Relaxed surfaces of MgBe2N2 (P-3m1)

Miller indices refer to the conventional cell with roughly a = 2.9 Å, c = 5.2 Å. A slab's termination, or an adsorbate's site, needn't be the most stable one. Unless it was free, the lattice is the bulk crystal's, which may come from another functional.

A (10-11) slab (8 Be, 4 Mg and 8 N atoms), relaxed in RPBE:
20
Lattice="2.9802 0 0 1.4901 5.7547 0 0 0 22.5975" pbc="T T F"
Be 1.49 1.304 7.404
N 2.98 0.513 7.67
Mg 2.98 4.536 7.765
N 1.49 2.904 7.982
Be 2.98 2.162 8.549
Be 2.98 0.162 9.462
N 2.98 5.111 10.005
Mg 1.49 3.45 10.15
N 2.98 1.767 10.285
Be 1.49 0.953 10.824
Be 2.98 4.769 11.773
N 1.49 3.955 12.313
Mg 2.98 2.272 12.447
N 1.49 0.61 12.593
Be 1.49 5.56 13.135
Be 1.49 3.559 14.049
N 2.98 2.818 14.615
Mg 1.49 1.186 14.833
N 1.49 5.209 14.928
Be 2.98 4.418 15.194

A (10-11) slab with H added as an adsorbate (16 Be, 1 H, 8 Mg and 16 N atoms, net moment 1 μB), relaxed in RPBE with the first 22 atoms held:
41
Lattice="1.4901 5.7547 0 -5.9604 0 0 0 0 22.5975" pbc="T T F"
Be -4.47 1.304 6.154
Be -1.49 1.304 6.154
N -2.98 0.513 6.42
N 0 0.513 6.42
Mg -2.98 4.536 6.515
Mg 0 4.536 6.515
N -4.47 2.904 6.732
N -1.49 2.904 6.732
Be -2.98 2.162 7.299
Be 0 2.162 7.299
Be -2.98 0.162 8.212
Be 0 0.162 8.212
N -2.98 5.111 8.755
N 0 5.111 8.755
Mg -4.47 3.45 8.9
Mg -1.49 3.45 8.9
N -2.98 1.767 9.035
N 0 1.767 9.035
Be -4.47 0.953 9.574
Be -1.49 0.953 9.574
Be -2.98 4.769 10.523
Be 0 4.769 10.523
N -4.464 3.949 11.087
N -1.494 3.948 11.071
Mg -2.998 2.256 11.185
Mg 0.017 2.255 11.211
N -4.47 0.609 11.3
N -1.491 0.629 11.344
Be -4.436 5.603 11.891
Be -1.525 5.609 11.891
Be -4.517 3.59 12.803
Be -1.423 3.632 12.789
N -2.96 2.948 13.37
N -0.011 2.855 13.391
Mg -1.506 1.137 13.546
N -1.45 5.251 13.641
N -4.485 5.258 13.679
Be -2.957 4.641 13.855
Be 0.001 4.448 14.005
Mg -4.702 1.317 14.235
H -2.98 2.676 14.388
